Relaxed point defects in Er3PdCu (R3)

Each is one defect in a periodic cell, named by the atoms that it adds and removes. Nearby atoms may have rearranged, and its site needn't be the most stable one. Unless it was free, the lattice is the bulk crystal's, which may come from another functional.

One interstitial H atom (Cu3Er9HPd3), relaxed in r2SCAN with the lattice free:
16
Lattice="4.3386 2.505 -10.6025 -4.3387 2.505 -10.6024 0.0001 -0.0001 15.9037" pbc="T T T"
Er 0.007 4.992 -17.788
H 0.007 4.992 -15.559
Er 1.191 3.277 -11.795
Pd 1.898 2.928 -9.025
Er 0.007 4.992 -8.607
Cu -1.592 3.097 -6.939
Er 0.9 1.865 -6.494
Er 0.007 4.992 -5.291
Er -2.278 2.601 -4.123
Pd 0.848 2.652 -3.723
Cu -0.835 2.314 -1.638
Er 2.268 2.319 -1.193
Er -0.921 3.156 1.178
Pd 1.613 1.88 1.578
Cu -1.891 2.05 3.663
Er -1.119 1.704 6.479
